Relaxed surfaces of GaSCl (Pmn21)

Miller indices refer to the conventional cell with roughly a = 3.6 Å, b = 7.2 Å, c = 5.2 Å. A slab's termination, or an adsorbate's site, needn't be the most stable one. Unless it was free, the lattice is the bulk crystal's, which may come from another functional.

A (010) slab (4 Cl, 4 Ga and 4 S atoms), relaxed in r2SCAN+rVV10:
12
Lattice="3.6458 0 0 0 5.2317 0 0 0 26.6856" pbc="T T F"
Cl 1.823 1.234 6.942
S 0 3.835 8.633
Ga 1.823 2.423 8.711
Ga 0 5.043 10.595
S 1.823 1.22 10.676
Cl 0 3.823 12.346
Cl 1.823 1.207 14.34
S 0 3.836 16.01
Ga 1.823 2.427 16.09
Ga 0 5.039 17.975
S 1.823 1.219 18.053
Cl 0 3.85 19.743
